Relaxed surfaces of GaGeAg6 (P-6m2)

Miller indices refer to the conventional cell with roughly a = 5.8 Å, c = 4.7 Å. A slab's termination, or an adsorbate's site, needn't be the most stable one. Unless it was free, the lattice is the bulk crystal's, which may come from another functional.

A (0001) slab (12 Ag, 2 Ga and 2 Ge atoms), relaxed in r2SCAN with the first 8 atoms held:
16
Lattice="5.8292 0 0 -2.9146 5.0482 0 0 0 21.4029" pbc="T T F"
Ag 1.458 0.842 9.534
Ag 4.371 0.842 9.534
Ga 0 3.365 9.534
Ag 2.915 3.365 9.534
Ag 0 1.698 11.869
Ge 2.915 1.683 11.869
Ag -1.444 4.199 11.869
Ag 1.444 4.199 11.869
Ag 0 1.694 7.178
Ge 2.915 1.683 7.211
Ag -1.447 4.201 7.178
Ag 1.447 4.201 7.178
Ag 1.454 0.84 14.232
Ag 4.375 0.84 14.232
Ag 2.915 3.369 14.232
Ga 0 3.365 14.262

A (0001) slab (12 Ag, 2 Ga and 2 Ge atoms), relaxed in r2SCAN with the first 8 atoms held:
16
Lattice="5.8292 0 0 -2.9146 5.0482 0 0 0 21.4029" pbc="T T F"
Ag 0 1.694 5.928
Ag -1.447 4.201 5.928
Ag 1.447 4.201 5.928
Ge 2.915 1.683 5.961
Ag 1.458 0.842 8.284
Ag 4.371 0.842 8.284
Ga 0 3.365 8.284
Ag 2.915 3.365 8.284
Ag 0 1.701 10.618
Ag -1.442 4.198 10.618
Ag 1.442 4.198 10.618
Ge 2.915 1.683 10.748
Ag 1.447 0.835 13.01
Ag 4.383 0.835 13.01
Ga 0 3.365 13.023
Ag 2.915 3.378 13.01

A (0001) slab (12 Ag, 2 Ga and 2 Ge atoms), relaxed in r2SCAN with the first 8 atoms held:
16
Lattice="5.8292 0 0 -2.9146 5.0482 0 0 0 21.4029" pbc="T T F"
Ag 1.454 0.84 5.921
Ag 4.375 0.84 5.921
Ga 0 3.365 5.89
Ag 2.915 3.369 5.921
Ag 0 1.698 8.284
Ge 2.915 1.683 8.284
Ag -1.444 4.199 8.284
Ag 1.444 4.199 8.284
Ag 1.469 0.848 10.645
Ag 4.36 0.848 10.645
Ga 0 3.365 10.632
Ag 2.915 3.352 10.645
Ag 0 1.695 12.994
Ge 2.915 1.683 12.971
Ag -1.446 4.201 12.994
Ag 1.446 4.201 12.994

A (0001) slab with CO2H added as an adsorbate (36 Ag, 1 C, 6 Ga, 6 Ge, 1 H and 2 O atoms), relaxed in r2SCAN with the first 24 atoms held:
52
Lattice="0 10.0964 0 -8.7438 5.0482 0 0 0 21.4029" pbc="T T F"
Ag -1.454 0.84 5.921
Ga -5.829 3.365 5.89
Ag -2.915 3.369 5.921
Ga 0 3.365 5.89
Ag -7.289 5.888 5.921
Ag -4.369 5.888 5.921
Ag -1.46 5.888 5.921
Ag -5.829 8.417 5.921
Ga -2.915 8.414 5.89
Ag 0 8.417 5.921
Ag -7.283 10.936 5.921
Ag -4.375 10.936 5.921
Ge -2.915 1.683 8.284
Ag 0 1.698 8.284
Ag -7.274 4.199 8.284
Ag -4.385 4.199 8.284
Ag -1.444 4.199 8.284
Ge -5.829 6.731 8.284
Ag -2.915 6.746 8.284
Ge 0 6.731 8.284
Ag -7.299 9.248 8.284
Ag -4.359 9.248 8.284
Ag -1.47 9.248 8.284
Ag -5.829 11.794 8.284
Ga -5.82 3.389 10.571
Ag -2.888 3.367 10.636
Ag -7.296 5.888 10.602
Ag -4.345 5.892 10.585
Ag -1.426 5.905 10.619
Ga -2.914 8.432 10.591
Ag -0.008 8.416 10.633
Ga -8.732 8.462 10.608
Ag -1.502 10.927 10.621
Ag -4.389 10.977 10.603
Ag -7.272 10.964 10.671
Ag -5.862 8.401 10.863
Ag -8.708 6.816 12.874
Ag -2.963 6.82 12.933
Ag -4.217 9.431 12.945
Ge -2.784 1.808 12.969
Ag -4.325 4.211 13.022
Ag -1.453 4.29 13.012
Ge -0.122 6.837 12.957
Ag -1.41 9.31 13.033
Ag -5.75 11.869 12.959
Ag -7.277 14.275 12.996
Ge -5.794 6.468 13.051
Ag -7.347 9.49 13.094
C -6.013 7.317 14.917
O -6.501 8.417 15.107
H -5.237 5.767 15.662
O -5.6 6.609 15.976

A (0001) slab with CO2H added as an adsorbate (36 Ag, 1 C, 6 Ga, 6 Ge, 1 H and 2 O atoms), relaxed in r2SCAN with the first 24 atoms held:
52
Lattice="0 10.0964 0 -8.7438 5.0482 0 0 0 21.4029" pbc="T T F"
Ag 0 1.694 5.928
Ag -7.276 4.201 5.928
Ag -4.382 4.201 5.928
Ag -1.447 4.201 5.928
Ag -2.915 6.743 5.928
Ag -7.297 9.249 5.928
Ag -4.362 9.249 5.928
Ag -1.467 9.249 5.928
Ag -5.829 11.791 5.928
Ge -2.915 1.683 5.961
Ge -5.829 6.731 5.961
Ge 0 6.731 5.961
Ag -1.458 0.842 8.284
Ga -5.829 3.365 8.284
Ag -2.915 3.365 8.284
Ga 0 3.365 8.284
Ag -7.286 5.89 8.284
Ag -4.372 5.89 8.284
Ag -1.457 5.89 8.284
Ag -5.829 8.413 8.284
Ga -2.915 8.414 8.284
Ag 0 8.413 8.284
Ag -7.287 10.938 8.284
Ag -4.371 10.938 8.284
Ge -2.878 1.666 10.645
Ag -0.016 1.694 10.585
Ag -4.377 4.229 10.582
Ag -1.42 4.215 10.593
Ag -2.899 6.77 10.586
Ag -7.296 9.209 10.586
Ag -4.358 9.252 10.594
Ag -1.465 9.273 10.624
Ag -5.865 11.789 10.622
Ge -5.814 6.765 10.719
Ge -0.048 6.768 10.777
Ag -7.287 14.293 10.76
Ga -5.545 3.275 12.862
Ag -4.355 5.895 12.943
Ag -7.301 10.861 12.924
Ag -1.458 0.909 12.995
Ag -2.853 3.388 12.968
Ga -0.034 3.431 13.029
Ag -1.497 5.87 13.016
Ag -7.352 6.08 12.954
Ga -2.996 8.401 13.011
Ag -5.795 8.453 13.02
Ag -4.338 10.909 12.959
Ag -0.245 8.44 13.053
C -6.404 13.644 14.722
O -7.602 13.672 14.969
H -4.653 3.651 15.426
O -5.563 3.675 15.761

A (0001) slab with CO2H added as an adsorbate (36 Ag, 1 C, 6 Ga, 6 Ge, 1 H and 2 O atoms), relaxed in r2SCAN with the first 24 atoms held:
52
Lattice="0 10.0964 0 -8.7438 5.0482 0 0 0 21.4029" pbc="T T F"
Ag 0 1.694 5.928
Ag -7.276 4.201 5.928
Ag -4.382 4.201 5.928
Ag -1.447 4.201 5.928
Ag -2.915 6.743 5.928
Ag -7.297 9.249 5.928
Ag -4.362 9.249 5.928
Ag -1.467 9.249 5.928
Ag -5.829 11.791 5.928
Ge -2.915 1.683 5.961
Ge -5.829 6.731 5.961
Ge 0 6.731 5.961
Ag -1.458 0.842 8.284
Ga -5.829 3.365 8.284
Ag -2.915 3.365 8.284
Ga 0 3.365 8.284
Ag -7.286 5.89 8.284
Ag -4.372 5.89 8.284
Ag -1.457 5.89 8.284
Ag -5.829 8.413 8.284
Ga -2.915 8.414 8.284
Ag 0 8.413 8.284
Ag -7.287 10.938 8.284
Ag -4.371 10.938 8.284
Ag -4.364 4.178 10.598
Ag -1.443 4.217 10.593
Ag -2.93 6.735 10.583
Ag -4.376 9.24 10.583
Ag -7.308 9.276 10.598
Ag -5.813 11.787 10.593
Ag -7.27 4.212 10.695
Ag -8.731 6.742 10.695
Ag -1.473 9.246 10.681
Ge -2.861 1.667 10.827
Ge -5.876 6.704 10.841
Ge -8.73 11.834 10.827
Ag -2.844 3.382 13.026
Ga -0.01 3.556 13.012
Ag -4.355 5.803 13.004
Ag -1.504 5.936 13
Ga -3.132 8.288 12.992
Ag -5.896 8.472 13.004
Ag -4.355 10.874 13
Ag -7.237 10.991 13.026
Ga -5.669 13.358 13.012
Ag -1.464 0.856 13.059
Ag -7.221 5.927 13.082
Ag -8.734 13.449 13.059
O -0.716 9.683 14.963
O -7.532 5.748 15.316
C -8.559 5.155 15.692
H -8.715 5.065 16.781

A (0001) slab with CO2H added as an adsorbate (36 Ag, 1 C, 6 Ga, 6 Ge, 1 H and 2 O atoms), relaxed in r2SCAN with the first 24 atoms held:
52
Lattice="0 10.0964 0 -8.7438 5.0482 0 0 0 21.4029" pbc="T T F"
Ag -1.454 0.84 5.921
Ga -5.829 3.365 5.89
Ag -2.915 3.369 5.921
Ga 0 3.365 5.89
Ag -7.289 5.888 5.921
Ag -4.369 5.888 5.921
Ag -1.46 5.888 5.921
Ag -5.829 8.417 5.921
Ga -2.915 8.414 5.89
Ag 0 8.417 5.921
Ag -7.283 10.936 5.921
Ag -4.375 10.936 5.921
Ge -2.915 1.683 8.284
Ag 0 1.698 8.284
Ag -7.274 4.199 8.284
Ag -4.385 4.199 8.284
Ag -1.444 4.199 8.284
Ge -5.829 6.731 8.284
Ag -2.915 6.746 8.284
Ge 0 6.731 8.284
Ag -7.299 9.248 8.284
Ag -4.359 9.248 8.284
Ag -1.47 9.248 8.284
Ag -5.829 11.794 8.284
Ag -2.938 3.361 10.595
Ag -4.359 5.926 10.611
Ag -1.445 5.867 10.611
Ag -5.803 8.415 10.611
Ag -7.312 10.908 10.611
Ag -4.38 10.961 10.595
Ag -1.461 0.843 10.727
Ga -5.871 3.389 10.674
Ag -7.275 5.887 10.725
Ga -8.731 8.35 10.683
Ga -2.853 8.434 10.683
Ag -8.736 13.454 10.725
Ge -3.13 1.807 12.929
Ge -0.023 6.513 12.946
Ge -5.652 6.86 12.946
Ag -1.473 4.144 12.969
Ag -7.223 4.17 13.027
Ag -4.376 4.263 12.964
Ag -2.858 6.74 12.991
Ag -7.266 9.202 12.991
Ag -4.325 9.3 12.969
Ag -5.879 11.755 12.964
Ag -8.726 6.757 13.061
Ag -1.471 9.226 13.061
O -0.636 0.367 14.956
O -7.449 4.301 15.279
C -8.471 4.891 15.672
H -8.614 4.974 16.763

A (0001) slab with CO2H added as an adsorbate (36 Ag, 1 C, 6 Ga, 6 Ge, 1 H and 2 O atoms), relaxed in r2SCAN with the first 24 atoms held:
52
Lattice="0 10.0964 0 -8.7438 5.0482 0 0 0 21.4029" pbc="T T F"
Ag 0 1.694 5.928
Ag -7.276 4.201 5.928
Ag -4.382 4.201 5.928
Ag -1.447 4.201 5.928
Ag -2.915 6.743 5.928
Ag -7.297 9.249 5.928
Ag -4.362 9.249 5.928
Ag -1.467 9.249 5.928
Ag -5.829 11.791 5.928
Ge -2.915 1.683 5.961
Ge -5.829 6.731 5.961
Ge 0 6.731 5.961
Ag -1.458 0.842 8.284
Ga -5.829 3.365 8.284
Ag -2.915 3.365 8.284
Ga 0 3.365 8.284
Ag -7.286 5.89 8.284
Ag -4.372 5.89 8.284
Ag -1.457 5.89 8.284
Ag -5.829 8.413 8.284
Ga -2.915 8.414 8.284
Ag 0 8.413 8.284
Ag -7.287 10.938 8.284
Ag -4.371 10.938 8.284
Ag -0.016 1.693 10.594
Ag -7.277 4.217 10.609
Ag -2.963 6.765 10.594
Ag -1.479 9.224 10.604
Ag -7.273 9.263 10.585
Ag -4.353 9.288 10.624
Ag -5.825 11.82 10.604
Ag -4.373 4.218 10.675
Ag -1.443 4.231 10.684
Ge -5.833 6.731 10.707
Ge -8.713 11.82 10.712
Ge -2.93 1.768 10.79
Ag -1.43 0.835 12.949
Ag -1.497 6.031 12.932
Ag -7.281 5.901 12.993
Ag -4.368 5.925 13.002
Ag -5.817 8.441 13.011
Ga -2.948 8.492 13.017
Ag -7.321 10.892 12.972
Ag -4.422 10.966 13.007
Ga -5.903 13.448 13.007
Ag -8.727 13.512 13.017
Ag -2.859 3.392 13.056
Ga -8.576 8.347 13.382
O -0.263 3.479 15.303
O -2.521 3.569 15.317
C -1.409 3.556 15.86
H -1.371 3.618 16.96

A (0001) slab (36 Ag, 6 Ga and 6 Ge atoms), relaxed in r2SCAN with the first 24 atoms held:
48
Lattice="0 10.0964 0 -8.7438 5.0482 0 0 0 21.4029" pbc="T T F"
Ag 0 1.694 5.928
Ag -7.276 4.201 5.928
Ag -4.382 4.201 5.928
Ag -1.447 4.201 5.928
Ag -2.915 6.743 5.928
Ag -7.297 9.249 5.928
Ag -4.362 9.249 5.928
Ag -1.467 9.249 5.928
Ag -5.829 11.791 5.928
Ge -2.915 1.683 5.961
Ge -5.829 6.731 5.961
Ge 0 6.731 5.961
Ag -1.458 0.842 8.284
Ga -5.829 3.365 8.284
Ag -2.915 3.365 8.284
Ga 0 3.365 8.284
Ag -7.286 5.89 8.284
Ag -4.372 5.89 8.284
Ag -1.457 5.89 8.284
Ag -5.829 8.413 8.284
Ga -2.915 8.414 8.284
Ag 0 8.413 8.284
Ag -7.287 10.938 8.284
Ag -4.371 10.938 8.284
Ag 0 1.697 10.614
Ag -7.274 4.202 10.618
Ag -4.386 4.2 10.616
Ag -1.448 4.201 10.618
Ag -2.914 6.748 10.615
Ag -4.36 9.249 10.618
Ag -1.471 9.249 10.615
Ag -7.298 9.251 10.614
Ag -5.83 11.796 10.615
Ge -5.833 6.737 10.741
Ge -8.741 11.783 10.742
Ge -2.915 11.777 10.742
Ag -1.445 0.84 13.001
Ag -2.922 3.379 13.003
Ag -7.298 5.883 13.004
Ag -4.363 5.89 12.997
Ag -1.466 5.883 13
Ga -8.742 8.415 13.002
Ag -5.832 8.43 13.005
Ga -2.917 8.423 13.007
Ag -0.007 8.429 13.004
Ag -7.274 10.935 13.002
Ag -4.385 10.933 13.004
Ga -5.835 13.462 13.007

A (10-10) slab (12 Ag, 2 Ga and 2 Ge atoms), relaxed in r2SCAN with the first 8 atoms held:
16
Lattice="4.6686 0 0 0 5.8292 0 0 0 22.8293" pbc="T T F"
Ag 2.334 1.444 9.747
Ag 2.334 4.385 9.747
Ga 0 0 10.58
Ag 0 2.915 10.581
Ag 2.334 0 12.248
Ge 2.334 2.915 12.263
Ag 0 1.458 13.104
Ag 0 4.371 13.104
Ge 2.334 0 7.308
Ag 2.334 2.915 7.301
Ag 0 1.412 8.005
Ag 0 4.417 8.005
Ag 2.334 1.489 14.946
Ag 2.334 4.34 14.946
Ga 0 2.915 15.492
Ag 0 0 15.572

A (10-10) slab (12 Ag, 2 Ga and 2 Ge atoms), relaxed in r2SCAN with the first 8 atoms held:
16
Lattice="4.6686 0 0 0 5.8292 0 0 0 22.8293" pbc="T T F"
Ge 2.334 0 6.058
Ag 2.334 2.915 6.051
Ag 0 1.412 6.755
Ag 0 4.417 6.755
Ag 2.334 1.444 8.497
Ag 2.334 4.385 8.497
Ga 0 0 9.33
Ag 0 2.915 9.331
Ge 2.334 2.915 11.021
Ag 2.334 0 11.111
Ag 0 1.464 11.84
Ag 0 4.365 11.84
Ag 2.334 1.495 13.724
Ag 2.334 4.335 13.724
Ga 0 2.915 14.237
Ag 0 0 14.31

A (10-10) slab (12 Ag, 2 Ga and 2 Ge atoms), relaxed in r2SCAN with the first 8 atoms held:
16
Lattice="4.6686 0 0 0 5.8292 0 0 0 22.8293" pbc="T T F"
Ag 0 0 6.007
Ga 0 2.915 6.087
Ag 2.334 1.489 6.633
Ag 2.334 4.34 6.633
Ag 0 1.458 8.475
Ag 0 4.371 8.475
Ag 2.334 0 9.331
Ge 2.334 2.915 9.316
Ga 0 0 11.01
Ag 0 2.915 11.072
Ag 2.334 1.424 11.845
Ag 2.334 4.405 11.845
Ag 0 1.412 13.611
Ag 0 4.418 13.611
Ge 2.334 0 14.289
Ag 2.334 2.915 14.285

A (10-10) slab with CO2H added as an adsorbate (24 Ag, 1 C, 4 Ga, 4 Ge, 1 H and 2 O atoms), relaxed in r2SCAN with the first 16 atoms held:
36
Lattice="4.6686 5.8292 0 -4.6686 5.8292 0 0 0 22.8293" pbc="T T F"
Ag 0 0 6.007
Ag 0 5.829 6.007
Ga 0 2.915 6.087
Ga 0 8.744 6.087
Ag -2.334 4.34 6.633
Ag 2.334 4.34 6.633
Ag -2.334 7.318 6.633
Ag 2.334 7.318 6.633
Ag 0 1.458 8.475
Ag 0 4.371 8.475
Ag 0 7.287 8.475
Ag 0 10.2 8.475
Ge -2.334 2.915 9.316
Ge 2.334 2.915 9.316
Ag -2.334 5.829 9.331
Ag 2.334 5.829 9.331
Ga -0.006 0.014 10.976
Ga 0.006 5.843 10.976
Ag 0.066 2.911 11.088
Ag -0.066 8.74 11.088
Ag -2.334 4.332 11.714
Ag 2.334 7.273 11.829
Ag 2.334 4.437 11.907
Ag -2.334 7.212 12.033
Ag 0.007 1.495 13.631
Ag -0.03 4.52 13.595
Ag -0.007 7.324 13.631
Ag 0.03 10.349 13.595
Ag -2.334 2.979 14.276
Ge 2.334 5.965 14.31
Ag 2.334 3.12 14.379
Ge -2.334 5.722 14.401
C -2.334 6.524 16.268
O -2.334 7.728 16.483
O -2.334 5.648 17.281
H -2.334 6.162 18.107

A (10-10) slab with CO2H added as an adsorbate (24 Ag, 1 C, 4 Ga, 4 Ge, 1 H and 2 O atoms), relaxed in r2SCAN with the first 16 atoms held:
36
Lattice="4.6686 5.8292 0 -4.6686 5.8292 0 0 0 22.8293" pbc="T T F"
Ag 0 0 6.007
Ag 0 5.829 6.007
Ga 0 2.915 6.087
Ga 0 8.744 6.087
Ag -2.334 4.34 6.633
Ag 2.334 4.34 6.633
Ag -2.334 7.318 6.633
Ag 2.334 7.318 6.633
Ag 0 1.458 8.475
Ag 0 4.371 8.475
Ag 0 7.287 8.475
Ag 0 10.2 8.475
Ge -2.334 2.915 9.316
Ge 2.334 2.915 9.316
Ag -2.334 5.829 9.331
Ag 2.334 5.829 9.331
Ga -0.008 0.015 10.978
Ga 0.008 5.844 10.978
Ag 0.068 2.912 11.088
Ag -0.068 8.741 11.088
Ag -2.334 4.336 11.711
Ag 2.334 7.277 11.823
Ag 2.334 4.437 11.914
Ag -2.334 7.212 12.042
Ag 0.003 1.503 13.63
Ag -0.03 4.526 13.597
Ag -0.003 7.332 13.63
Ag 0.03 10.355 13.597
Ag -2.334 2.985 14.276
Ge 2.334 5.978 14.311
Ag 2.334 3.137 14.394
Ge -2.334 5.722 14.394
C -2.334 6.54 16.269
O -2.334 7.747 16.441
H -2.334 4.822 17.051
O -2.334 5.744 17.344

A (10-10) slab with CO2H added as an adsorbate (24 Ag, 1 C, 4 Ga, 4 Ge, 1 H and 2 O atoms), relaxed in r2SCAN with the first 16 atoms held:
36
Lattice="4.6686 5.8292 0 -4.6686 5.8292 0 0 0 22.8293" pbc="T T F"
Ag -2.334 2.915 6.051
Ag 2.334 2.915 6.051
Ge -2.334 5.829 6.058
Ge 2.334 5.829 6.058
Ag 0 1.412 6.755
Ag 0 4.417 6.755
Ag 0 7.242 6.755
Ag 0 10.246 6.755
Ag -2.334 4.385 8.497
Ag 2.334 4.385 8.497
Ag -2.334 7.274 8.497
Ag 2.334 7.274 8.497
Ga 0 0 9.33
Ag 0 2.915 9.331
Ga 0 5.829 9.33
Ag 0 8.744 9.331
Ge -2.335 8.737 10.955
Ge 2.335 8.737 10.955
Ag -2.391 5.834 11.098
Ag 2.391 5.834 11.098
Ag 0 4.38 11.813
Ag 0 7.267 11.784
Ag 0 10.174 11.891
Ag 0 1.523 12.089
Ag -2.299 4.239 13.673
Ag 2.299 4.239 13.673
Ag -2.342 7.238 13.686
Ag 2.342 7.238 13.686
Ga 0 8.618 14.234
Ag 0 5.805 14.287
Ag 0 11.423 14.412
Ga 0 3.038 14.477
C 0 2.161 16.329
O 0 0.944 16.495
O 0 2.971 17.395
H 0 2.409 18.191

A (10-10) slab with CO2H added as an adsorbate (24 Ag, 1 C, 4 Ga, 4 Ge, 1 H and 2 O atoms), relaxed in r2SCAN with the first 16 atoms held:
36
Lattice="4.6686 5.8292 0 -4.6686 5.8292 0 0 0 22.8293" pbc="T T F"
Ag -2.334 2.915 6.051
Ag 2.334 2.915 6.051
Ge -2.334 5.829 6.058
Ge 2.334 5.829 6.058
Ag 0 1.412 6.755
Ag 0 4.417 6.755
Ag 0 7.242 6.755
Ag 0 10.246 6.755
Ag -2.334 4.385 8.497
Ag 2.334 4.385 8.497
Ag -2.334 7.274 8.497
Ag 2.334 7.274 8.497
Ga 0 0 9.33
Ag 0 2.915 9.331
Ga 0 5.829 9.33
Ag 0 8.744 9.331
Ge -2.332 2.928 10.957
Ge 2.331 2.928 10.957
Ag -2.301 5.848 11.098
Ag 2.3 5.848 11.098
Ag -0.001 1.466 11.825
Ag -0.001 10.219 11.786
Ag -0.001 7.311 11.909
Ag -0.001 4.352 11.973
Ag -2.331 4.391 13.671
Ag 2.326 4.391 13.671
Ag -2.363 7.395 13.691
Ag 2.359 7.395 13.691
Ga -0.002 8.838 14.232
Ag -0.002 0.025 14.276
Ga -0.003 2.903 14.442
Ag -0.002 5.94 14.378
O 0.003 3.088 16.37
O -0.003 5.339 16.585
C 0.001 4.187 17.029
H 0.003 4.046 18.121

A (10-10) slab with CO2H added as an adsorbate (24 Ag, 1 C, 4 Ga, 4 Ge, 1 H and 2 O atoms), relaxed in r2SCAN with the first 16 atoms held:
36
Lattice="4.6686 5.8292 0 -4.6686 5.8292 0 0 0 22.8293" pbc="T T F"
Ag 0 0 6.007
Ag 0 5.829 6.007
Ga 0 2.915 6.087
Ga 0 8.744 6.087
Ag -2.334 4.34 6.633
Ag 2.334 4.34 6.633
Ag -2.334 7.318 6.633
Ag 2.334 7.318 6.633
Ag 0 1.458 8.475
Ag 0 4.371 8.475
Ag 0 7.287 8.475
Ag 0 10.2 8.475
Ge -2.334 2.915 9.316
Ge 2.334 2.915 9.316
Ag -2.334 5.829 9.331
Ag 2.334 5.829 9.331
Ga -0.002 0.015 10.997
Ga -0.001 5.844 10.998
Ag 0.03 2.934 11.086
Ag -0.036 8.764 11.086
Ag -2.337 4.367 11.744
Ag 2.331 7.27 11.822
Ag 2.331 4.421 11.931
Ag -2.337 7.265 11.887
Ag -0.002 1.441 13.602
Ag -0.019 4.474 13.626
Ag -0.006 7.271 13.603
Ag 0.012 10.302 13.624
Ag 2.331 2.939 14.346
Ag -2.338 2.974 14.253
Ge 2.331 5.918 14.297
Ge -2.339 5.808 14.438
O -2.343 5.944 16.385
O -2.343 8.202 16.583
C -2.344 7.057 17.035
H -2.346 6.911 18.126
